Relaxed structures: Fm-3m CaSe(100) on P-4m2 AlInP2(100) [zincblende (110)]

4 cells of CaSe(100) on 3 of AlInP2(100), with [001] along [001]; the film is strained by +1.3% and −3.9% in the plane and +0.7% along its normal. The learned potential PET-MAD placed the film on the substrate, for up to three pairs of terminations. DFT then relaxed up to 6 Å on each side of the interface, with the rest of the substrate held and the rest of the film rigid, and the same atoms of each slab alone.

The interface (15 Al, 28 Ca, 15 In, 30 P and 28 Se atoms), relaxed in r2SCAN+rVV10:
116
Lattice="0 5.688 0 -11.9988 0 0 0 0 53.76" pbc="T T F"
P -8.002 1.447 7.26
P -4.002 1.447 7.26
P -0.003 1.447 7.26
Al -10.001 2.474 7.934
Al -6.002 2.474 7.934
Al -2.002 2.474 7.934
In -11.997 0.021 9.385
In -7.998 0.021 9.385
In -3.998 0.021 9.385
P -9.999 4.163 9.552
P -5.999 4.163 9.552
P -2 4.163 9.552
P -7.998 1.526 11.472
P -3.999 1.526 11.472
P 0.001 1.526 11.472
Al -9.998 2.829 11.529
Al -5.998 2.829 11.529
Al -1.999 2.829 11.529
In -7.999 0 13.501
In -4 0 13.501
In 0 0 13.501
P -9.999 4.138 13.501
P -5.999 4.138 13.501
P -2 4.138 13.501
P -7.999 1.55 15.501
P -4 1.55 15.501
P 0 1.55 15.501
Al -9.999 2.844 15.501
Al -5.999 2.844 15.501
Al -2 2.844 15.501
In -7.999 0 17.501
In -4 0 17.501
In 0 0 17.501
P -9.999 4.138 17.501
P -5.999 4.138 17.501
P -2 4.138 17.501
P -7.999 1.55 19.5
P -4 1.55 19.5
P 0 1.55 19.5
Al -9.999 2.844 19.5
Al -5.999 2.844 19.5
Al -2 2.844 19.5
In -8.001 0.016 21.528
P -9.998 4.14 21.48
P -6.004 4.14 21.48
P -2.002 4.119 21.512
In -4.005 5.683 21.491
In 0.001 5.682 21.49
P -11.97 1.546 23.525
P -4.037 1.549 23.525
P -8.002 1.597 23.525
Al -2.004 2.781 23.509
Al -9.972 2.909 23.523
Al -6.032 2.913 23.525
In -4.002 5.301 25.118
In -0.007 5.293 25.112
In -8.008 5.622 25.407
P -2.006 3.908 25.568
P -9.934 4.026 25.582
P -6.075 4.032 25.583
Se -8.035 0.641 28.155
Ca -8.04 3.468 28.418
Se -2.042 0.611 28.538
Ca -2.039 3.445 28.61
Ca -11.074 0.596 28.758
Ca -5.005 0.594 28.757
Se -11.067 3.431 28.78
Se -5.011 3.428 28.787
Se -8.04 3.446 31.505
Se -11.009 0.597 31.637
Ca -8.039 0.602 31.633
Se -5.071 0.596 31.639
Ca -2.041 0.604 31.581
Ca -11.046 3.441 31.636
Ca -5.033 3.44 31.638
Se -2.039 3.448 31.63
Ca -11.039 0.6 34.581
Se -8.04 0.6 34.581
Ca -5.04 0.6 34.581
Se -2.04 0.6 34.581
Se -11.039 3.444 34.581
Ca -8.04 3.444 34.581
Se -5.04 3.444 34.581
Ca -2.04 3.444 34.581
Se -11.039 0.6 37.561
Ca -8.04 0.6 37.561
Se -5.04 0.6 37.561
Ca -2.04 0.6 37.561
Ca -11.039 3.444 37.561
Se -8.04 3.444 37.561
Ca -5.04 3.444 37.561
Se -2.04 3.444 37.561
Ca -11.039 0.6 40.541
Se -8.04 0.6 40.541
Ca -5.04 0.6 40.541
Se -2.04 0.6 40.541
Se -11.039 3.444 40.541
Ca -8.04 3.444 40.541
Se -5.04 3.444 40.541
Ca -2.04 3.444 40.541
Se -11.039 0.601 43.489
Ca -8.035 0.6 43.532
Se -5.039 0.601 43.489
Ca -2.036 0.6 43.532
Ca -11.035 3.444 43.532
Se -8.039 3.445 43.489
Ca -5.035 3.444 43.532
Se -2.039 3.445 43.489
Ca -11.036 0.602 46.395
Ca -5.036 0.602 46.395
Ca -8.036 3.446 46.395
Ca -2.036 3.446 46.395
Se -8.037 0.603 46.514
Se -2.037 0.603 46.514
Se -11.036 3.447 46.514
Se -5.037 3.447 46.514

The strained slab of Fm-3m CaSe(100) alone (28 Ca and 28 Se atoms), relaxed in r2SCAN+rVV10:
56
Lattice="0 5.688 0 -11.9988 0 0 0 0 32" pbc="T T F"
Se -8.04 0.608 7.048
Se -2.041 0.608 7.045
Se -11.039 3.453 7.047
Se -5.041 3.452 7.049
Ca -11.041 0.608 7.168
Ca -5.041 0.607 7.169
Ca -8.04 3.451 7.169
Ca -2.039 3.452 7.167
Ca -8.04 0.607 10.03
Ca -2.04 0.606 10.032
Ca -11.039 3.451 10.03
Ca -5.039 3.451 10.03
Se -11.041 0.608 10.073
Se -5.04 0.608 10.074
Se -8.042 3.451 10.073
Se -2.041 3.451 10.072
Ca -11.042 0.606 13.022
Se -8.042 0.606 13.022
Ca -5.043 0.606 13.022
Se -2.043 0.606 13.022
Se -11.042 3.45 13.022
Ca -8.042 3.45 13.022
Se -5.043 3.45 13.022
Ca -2.043 3.45 13.022
Se -11.042 0.606 16.002
Ca -8.042 0.606 16.002
Se -5.043 0.606 16.002
Ca -2.043 0.606 16.002
Ca -11.042 3.45 16.002
Se -8.042 3.45 16.002
Ca -5.043 3.45 16.002
Se -2.043 3.45 16.002
Ca -11.042 0.606 18.982
Se -8.042 0.606 18.982
Ca -5.043 0.606 18.982
Se -2.043 0.606 18.982
Se -11.042 3.45 18.982
Ca -8.042 3.45 18.982
Se -5.043 3.45 18.982
Ca -2.043 3.45 18.982
Se -11.041 0.607 21.93
Se -5.042 0.607 21.93
Se -8.041 3.451 21.93
Se -2.042 3.451 21.93
Ca -8.038 0.607 21.973
Ca -2.038 0.607 21.973
Ca -11.037 3.45 21.973
Ca -5.038 3.45 21.973
Ca -11.038 0.608 24.836
Ca -5.039 0.608 24.836
Ca -8.038 3.452 24.836
Ca -2.039 3.452 24.836
Se -8.039 0.609 24.955
Se -2.04 0.609 24.955
Se -11.039 3.453 24.955
Se -5.039 3.453 24.955

The interface (15 Al, 28 Ca, 15 In, 30 P and 28 Se atoms), relaxed in r2SCAN+rVV10:
116
Lattice="0 5.688 0 -11.9988 0 0 0 0 53.76" pbc="T T F"
P -10.004 3.938 7.282
P -6.004 3.938 7.282
P -2.005 3.938 7.282
In -8.005 5.266 7.864
In -4.005 5.266 7.864
In -0.006 5.266 7.864
P -8 1.528 9.42
P -4 1.528 9.42
P 0 1.528 9.42
Al -9.998 2.82 9.37
Al -5.999 2.82 9.37
Al -1.999 2.82 9.37
P -9.998 4.105 11.413
P -5.998 4.105 11.413
P -1.999 4.105 11.413
In -11.997 5.67 11.46
In -7.997 5.67 11.46
In -3.997 5.67 11.46
P -7.999 1.55 13.428
P -4 1.55 13.428
P 0 1.55 13.428
Al -9.999 2.844 13.428
Al -5.999 2.844 13.428
Al -2 2.844 13.428
In -7.999 0 15.428
In -4 0 15.428
In 0 0 15.428
P -9.999 4.138 15.428
P -5.999 4.138 15.428
P -2 4.138 15.428
P -7.999 1.55 17.428
P -4 1.55 17.428
P 0 1.55 17.428
Al -9.999 2.844 17.428
Al -5.999 2.844 17.428
Al -2 2.844 17.428
In -7.999 0 19.427
In -4 0 19.427
In 0 0 19.427
P -9.999 4.138 19.427
P -5.999 4.138 19.427
P -2 4.138 19.427
P -11.993 1.543 21.439
P -8.005 1.542 21.439
Al -6.002 2.822 21.392
Al -1.998 2.823 21.392
P -3.999 1.516 21.462
Al -9.999 2.866 21.451
P -6.034 4.139 23.374
P -1.966 4.141 23.374
In -11.976 0.061 23.516
In -8.024 0.059 23.515
P -10.001 4.188 23.462
In -4 5.624 23.49
Al -6.009 2.432 24.966
Al -1.995 2.433 24.965
Al -9.998 2.796 25.391
P -4.001 1.381 25.599
P -11.974 1.492 25.615
P -8.026 1.487 25.616
Se -9.994 3.526 27.828
Ca -9.991 0.646 28.33
Ca -3.992 0.583 28.587
Se -3.992 3.44 28.583
Ca -6.939 3.383 28.665
Ca -1.044 3.382 28.665
Se -6.973 0.527 28.753
Se -1.01 0.527 28.754
Se -9.991 0.577 31.442
Ca -6.983 0.556 31.596
Se -3.992 0.576 31.612
Ca -1 0.556 31.597
Se -7.04 3.399 31.589
Ca -3.991 3.419 31.558
Se -0.944 3.399 31.59
Ca -9.991 3.42 31.655
Ca -9.991 0.566 34.551
Se -6.991 0.566 34.551
Ca -3.992 0.566 34.551
Se -0.992 0.566 34.551
Se -9.991 3.41 34.551
Ca -6.991 3.41 34.551
Se -3.992 3.41 34.551
Ca -0.992 3.41 34.551
Se -9.991 0.566 37.531
Ca -6.991 0.566 37.531
Se -3.992 0.566 37.531
Ca -0.992 0.566 37.531
Ca -9.991 3.41 37.531
Se -6.991 3.41 37.531
Ca -3.992 3.41 37.531
Se -0.992 3.41 37.531
Ca -9.991 0.566 40.512
Se -6.991 0.566 40.512
Ca -3.992 0.566 40.512
Se -0.992 0.566 40.512
Se -9.991 3.41 40.512
Ca -6.991 3.41 40.512
Se -3.992 3.41 40.512
Ca -0.992 3.41 40.512
Se -9.99 0.568 43.46
Ca -6.987 0.567 43.502
Se -3.991 0.568 43.46
Ca -0.987 0.567 43.502
Ca -9.986 3.411 43.502
Se -6.991 3.412 43.46
Ca -3.987 3.411 43.502
Se -0.991 3.412 43.46
Ca -9.987 0.569 46.365
Ca -3.988 0.569 46.365
Ca -6.988 3.413 46.365
Ca -0.988 3.413 46.365
Se -6.988 0.569 46.485
Se -0.989 0.569 46.485
Se -9.988 3.413 46.485
Se -3.989 3.413 46.485
